Relaxed point defects in Lu2SnMg7 (P4/mmm)

Each is one defect in a periodic cell, named by the atoms that it adds and removes. Nearby atoms may have rearranged, and its site needn't be the most stable one. Unless it was free, the lattice is the bulk crystal's, which may come from another functional.

One interstitial H atom (HLu8Mg28Sn4, net moment 1.7 μB), relaxed in r2SCAN with the lattice free:
41
Lattice="-4.4957 -4.4957 0 -8.9915 0 0 22.4786 0.0001 -23.4101" pbc="T T T"
Sn 13.511 -0.02 -21.073
Sn 18.007 -0.02 -21.073
Lu 11.263 -2.268 -20.793
Lu 15.759 -2.268 -20.744
Mg 9.021 -2.266 -18.424
Mg 13.505 -2.27 -18.424
Mg 11.265 -0.026 -18.424
Mg 15.757 -0.014 -18.424
Mg 6.767 -2.268 -16.26
Mg 11.263 -2.268 -16.24
Mg 9.015 -0.02 -16.159
Mg 13.511 -0.02 -16.159
Mg 4.522 -2.268 -13.971
Mg 9.013 -2.268 -13.971
Mg 6.767 -0.022 -13.971
Mg 11.263 -0.018 -13.971
Mg 2.272 -2.268 -11.726
Mg 6.767 -2.268 -11.722
Mg 4.519 -0.02 -11.724
Mg 9.015 -0.02 -11.724
Mg 0.028 -2.268 -9.48
Mg 4.515 -2.268 -9.48
Mg 2.271 -0.025 -9.48
Mg 6.767 -0.016 -9.48
Mg 0.024 -0.02 -7.291
Mg 4.519 -0.02 -7.291
Mg -2.224 -2.268 -7.218
Mg 2.272 -2.268 -7.185
Mg -4.458 -2.265 -5.027
Mg 0.009 -2.271 -5.027
Mg -2.221 -0.035 -5.027
Mg 2.268 -0.006 -5.027
Lu -6.72 -2.268 -2.725
Lu -2.224 -2.268 -2.626
Sn -4.472 -0.02 -2.344
Sn 0.024 -0.02 -2.344
H -6.72 -2.268 -0.604
Lu -8.953 -2.268 -0.016
Lu -4.487 -2.268 -0.016
Lu -6.72 -0.035 -0.016
Lu -2.224 -0.005 -0.016
